Relaxed point defects in LaVO4 (Cmce)

Each is one defect in a periodic cell, named by the atoms that it adds and removes. Nearby atoms may have rearranged, and its site needn't be the most stable one. Unless it was free, the lattice is the bulk crystal's, which may come from another functional.

Si in place of one V atom (La12O48SiV11, charge -1), loosely relaxed in r2SCAN:
72
Lattice="-7.4657 0 6.5514 3.7329 -7.4011 6.5514 3.7329 7.4011 6.5514" pbc="T T T"
O -0.005 0.569 1.877
La 0.004 -1.758 2.439
La -0.02 1.907 3.971
O 0 -0.491 4.606
O 0.012 -3.164 4.773
O -3.744 -0.527 5.219
V 0.004 -1.772 5.758
O -1.366 1.8 6.247
O 1.317 1.793 6.225
O 2.443 -5.633 6.289
O -1.334 -1.774 6.847
O 2.394 5.601 6.837
O 1.336 -1.773 6.852
Si 3.729 -5.616 7.322
V -0.02 1.802 7.306
La 3.731 -2.004 7.362
La -3.727 -1.896 7.354
La 0.002 5.517 7.352
O -3.725 0.506 7.907
O 3.738 0.508 7.91
O -0.005 -4.211 8.078
O -3.735 3.18 8.074
O 3.739 3.187 8.052
O 3.727 -4.263 8.259
O -0.006 3.198 8.312
O -0.006 0.528 8.476
La -0.002 -1.868 9.013
V -0.017 -5.613 9.069
V -3.723 1.779 9.065
V 3.746 1.795 9.051
O -5.065 -1.767 9.516
O -2.393 -1.774 9.524
O 2.392 -1.789 9.528
O 5.068 -1.798 9.523
O -1.337 5.612 9.523
O 1.335 5.631 9.52
O -1.361 -5.625 10.144
O -2.382 1.767 10.144
O 2.418 1.785 10.146
O 5.086 1.784 10.138
O 1.3 -5.628 10.161
O -5.051 1.76 10.151
V -3.733 -1.784 10.606
V 3.733 -1.781 10.608
La 0.032 1.883 10.623
V 0.001 5.612 10.605
La -3.738 -5.541 10.712
O 0.008 -0.517 11.154
O -0.013 -3.184 11.323
O -3.732 4.184 11.32
O -3.735 -3.184 11.589
O 3.731 -3.174 11.601
O 0.012 4.213 11.594
O -3.729 -0.531 11.777
O 3.742 -0.514 11.77
La -0.11 -5.526 12.34
V 0.003 -1.79 12.313
La -3.735 1.852 12.328
La 3.842 1.893 12.337
V -3.733 5.583 12.306
O -2.451 -5.636 12.842
O -1.313 1.779 12.794
O 1.362 1.78 12.809
O -1.33 -1.783 13.4
O 1.34 -1.793 13.397
O -2.391 5.601 13.383
V 0.022 1.79 13.887
O 3.724 0.514 14.462
O 0.016 3.196 14.867
O 0.017 0.513 15.04
La -0.001 -1.883 15.565
O -0.005 -0.563 17.688

Si in place of one V atom (La12O48SiV11, charge +1, atomic moments summing to 1.7 μB), loosely relaxed in r2SCAN:
72
Lattice="-7.4657 0 6.5514 3.7329 -7.4011 6.5514 3.7329 7.4011 6.5514" pbc="T T T"
O -0.002 0.556 1.873
La 0.003 -1.861 2.467
La -0.007 1.878 4.083
O 0 -0.51 4.602
O 0.005 -3.181 4.778
O -3.739 -0.515 5.212
V 0.002 -1.783 5.766
O 2.445 -5.626 6.336
O -1.349 1.786 6.255
O 1.329 1.788 6.251
O -1.333 -1.779 6.851
O 1.335 -1.781 6.854
O 2.399 5.614 6.852
Si 3.731 -5.631 7.342
La -3.725 -1.893 7.349
La 3.731 -1.891 7.329
V -0.008 1.79 7.334
La 0 5.508 7.347
O -3.731 0.513 7.89
O 3.753 0.519 7.897
O -3.74 3.176 8.046
O -0.015 -4.223 8.056
O 3.742 3.183 8.051
O 3.729 -4.266 8.255
O -0.003 3.185 8.332
O 0.004 0.518 8.491
La -0.008 -1.881 9.021
V -3.734 1.783 9.048
V 3.753 1.793 9.049
V -0.013 -5.615 9.052
O -5.07 -1.78 9.518
O -2.402 -1.781 9.526
O 2.4 -1.817 9.513
O 5.064 -1.814 9.51
O -1.334 5.615 9.524
O 1.337 5.633 9.518
O 1.333 -5.618 10.122
O -5.081 1.776 10.12
O -2.399 1.785 10.131
O 2.418 1.78 10.133
O 5.089 1.79 10.147
O -1.344 -5.628 10.151
La -3.73 -5.513 10.625
V -3.739 -1.788 10.606
V 3.734 -1.795 10.603
La 0.008 1.877 10.622
V 0.004 5.615 10.606
O 0.007 -0.52 11.16
O -0.004 -3.192 11.326
O -3.735 4.217 11.32
O -3.737 -3.191 11.6
O 3.737 -3.186 11.603
O 0.013 4.217 11.599
O -3.738 -0.515 11.76
O 3.739 -0.515 11.751
La -0.014 -5.521 12.321
V 0.005 -1.795 12.316
La -3.734 1.88 12.304
La 3.752 1.894 12.317
V -3.733 5.612 12.317
O -1.328 1.784 12.795
O 1.346 1.783 12.799
O -2.448 -5.613 12.888
O -1.329 -1.786 13.403
O 1.34 -1.791 13.403
O -2.396 5.615 13.4
V 0.008 1.788 13.882
O 3.727 0.517 14.444
O 0.008 3.181 14.877
O 0.011 0.514 15.039
La 0.004 -1.888 15.576
O -0.006 -0.51 17.717

Si in place of one V atom (La12O48SiV11, atomic moments summing to 0.9 μB), loosely relaxed in r2SCAN:
72
Lattice="-7.4657 0 6.5514 3.7329 -7.4011 6.5514 3.7329 7.4011 6.5514" pbc="T T T"
O 0 0.55 1.878
La 0.001 -1.842 2.461
La -0.007 1.865 4.057
O 0.001 -0.518 4.603
O 0.007 -3.186 4.787
O -3.739 -0.521 5.22
V 0.004 -1.787 5.77
O -1.346 1.779 6.25
O 1.326 1.773 6.243
O 2.443 -5.642 6.324
O -1.331 -1.778 6.857
O 1.338 -1.781 6.858
O 2.398 5.605 6.853
Si 3.732 -5.653 7.331
La 3.736 -1.906 7.339
V -0.008 1.786 7.329
La -3.727 -1.896 7.352
La 0 5.512 7.355
O -3.724 0.508 7.9
O 3.745 0.513 7.903
O -0.008 -4.223 8.066
O -3.733 3.176 8.059
O 3.742 3.182 8.057
O 3.729 -4.278 8.231
O 0.001 3.184 8.324
O 0 0.516 8.492
La -0.002 -1.882 9.026
V -0.011 -5.618 9.064
V -3.73 1.781 9.057
V 3.748 1.79 9.056
O -5.068 -1.781 9.521
O -2.398 -1.789 9.528
O 2.404 -1.818 9.515
O 5.068 -1.822 9.514
O -1.334 5.611 9.528
O 1.337 5.628 9.521
O 1.331 -5.628 10.137
O -5.072 1.771 10.134
O -2.396 1.775 10.141
O 2.413 1.78 10.14
O -1.343 -5.624 10.157
O 5.081 1.783 10.153
La -3.732 -5.522 10.645
V -3.736 -1.793 10.608
V 3.736 -1.802 10.606
La 0.012 1.877 10.626
V 0.004 5.611 10.608
O 0.012 -0.525 11.158
O -0.002 -3.193 11.331
O -3.733 4.206 11.325
O -3.737 -3.194 11.6
O 3.735 -3.195 11.601
O 0.014 4.214 11.601
O -3.733 -0.525 11.768
O 3.745 -0.526 11.759
La -0.027 -5.525 12.327
V 0.007 -1.794 12.319
La -3.733 1.871 12.313
La 3.76 1.88 12.324
V -3.733 5.6 12.319
O -1.327 1.776 12.796
O 1.345 1.773 12.8
O -2.445 -5.639 12.875
O -1.327 -1.783 13.405
O 1.342 -1.792 13.406
O -2.396 5.606 13.401
V 0.008 1.782 13.883
O 3.718 0.514 14.454
O 0.008 3.181 14.874
O 0.007 0.513 15.045
La 0.006 -1.885 15.575
O -0.007 -0.524 17.716
